Relaxed point defects in GdNiGa4 (Cmcm)

Each is one defect in a periodic cell, named by the atoms that it adds and removes. Nearby atoms may have rearranged, and its site needn't be the most stable one. Unless it was free, the lattice is the bulk crystal's, which may come from another functional.

One interstitial H atom (Ga16Gd4HNi4), relaxed in r2SCAN with the lattice free:
25
Lattice="-0.0015 0.0194 -6.5373 -2.0348 -7.7114 -13.0521 -10.1808 -7.6685 -26.1286" pbc="T T T"
Ni -10.213 -11.976 -37.587
Ga -10.206 -10.825 -35.524
Gd -10.205 -13.667 -34.247
Ga -10.215 -10.548 -32.963
Gd -8.206 -9.459 -30.942
H -10.217 -9.139 -29.861
Ga -6.142 -10.584 -29.012
Ni -8.172 -11.135 -27.741
Ga -8.148 -8.822 -27.675
Ga -6.137 -10.581 -26.408
Ga -6.131 -7.69 -26.067
Ga -8.17 -6.568 -24.503
Ga -6.139 -7.692 -22.851
Ga -4.136 -8.818 -21.137
Ga -2.077 -7.694 -19.599
Ga -6.135 -4.766 -19.256
Ga -4.108 -6.552 -17.968
Ni -4.116 -4.229 -17.937
Ga -6.137 -4.818 -16.659
Ga -2.066 -7.46 -16.328
Gd -4.111 -5.923 -14.694
Ga -2.079 -4.784 -12.723
Gd -2.038 -1.745 -11.352
Ga -2.08 -4.731 -10.132
Ni -2.068 -3.419 -8.138
